Relaxed point defects in HfY2N3 (Fddd)

Each is one defect in a periodic cell, named by the atoms that it adds and removes. Nearby atoms may have rearranged, and its site needn't be the most stable one. Unless it was free, the lattice is the bulk crystal's, which may come from another functional.

O in place of one N atom (Hf12N35OY24), relaxed in r2SCAN:
72
Lattice="0 9.5063 0 0 -4.7531 -10.0493 -10.101 4.7531 0" pbc="T T T"
N -2.466 -1.267 -9.275
N -5.945 -1.081 -9.279
Hf -5.946 1.184 -9.286
N -5.821 3.458 -9.278
N -2.589 3.645 -9.276
N -9.318 3.659 -9.283
N -9.192 8.229 -9.283
Y -9.268 1.192 -9.197
Y -2.491 1.187 -9.22
Hf -9.25 5.945 -9.21
Y -5.889 5.944 -9.198
Hf -2.52 5.944 -9.215
Y -4.198 -1.203 -7.546
Y -0.835 -1.188 -7.524
N -7.41 1.19 -7.536
O -4.309 1.191 -7.536
N -0.713 1.19 -7.536
Y -7.57 3.564 -7.548
Y -4.198 3.584 -7.526
Y -0.835 3.568 -7.547
N -7.708 5.943 -7.536
N -4.078 5.943 -7.536
N -0.972 5.943 -7.536
Y -7.57 8.323 -7.524
Y -2.491 1.193 -5.851
Hf -9.25 5.942 -5.861
Y -5.889 5.943 -5.874
Hf -2.52 5.943 -5.856
Y -9.268 10.695 -5.874
N -2.588 -1.265 -5.796
Hf -5.946 1.196 -5.786
N -5.944 3.461 -5.793
N -2.466 3.647 -5.797
N -9.191 3.658 -5.788
N -9.318 8.228 -5.788
N -5.821 8.428 -5.794
N -4.274 1.106 -4.273
N -0.782 1.278 -4.26
N -7.635 5.849 -4.256
N -0.902 5.851 -4.259
N -4.143 6.037 -4.259
N -7.496 10.779 -4.271
Y -0.837 -1.189 -4.175
Hf -7.577 3.583 -4.183
Y -4.205 3.57 -4.174
Hf -0.836 3.569 -4.185
Y -7.576 8.306 -4.173
Hf -4.206 8.319 -4.188
Y -2.522 1.19 -2.517
N -9.119 3.567 -2.511
N -6.025 3.567 -2.511
N -2.387 3.567 -2.511
Y -9.257 5.944 -2.497
Y -5.884 5.944 -2.536
Y -2.522 5.943 -2.505
N -9.391 8.32 -2.511
N -5.753 8.32 -2.511
N -2.656 8.32 -2.511
Y -9.258 10.695 -2.525
Y -5.884 10.696 -2.487
N -0.902 1.282 -0.763
Hf -7.577 3.55 -0.839
Y -4.205 3.564 -0.848
Hf -0.837 3.564 -0.836
N -7.497 5.861 -0.752
N -0.782 5.856 -0.762
Y -7.576 8.333 -0.85
Hf -4.206 8.321 -0.834
Y -0.838 8.322 -0.847
N -4.143 10.603 -0.763
N -7.635 10.79 -0.766
N -4.275 6.028 -0.75
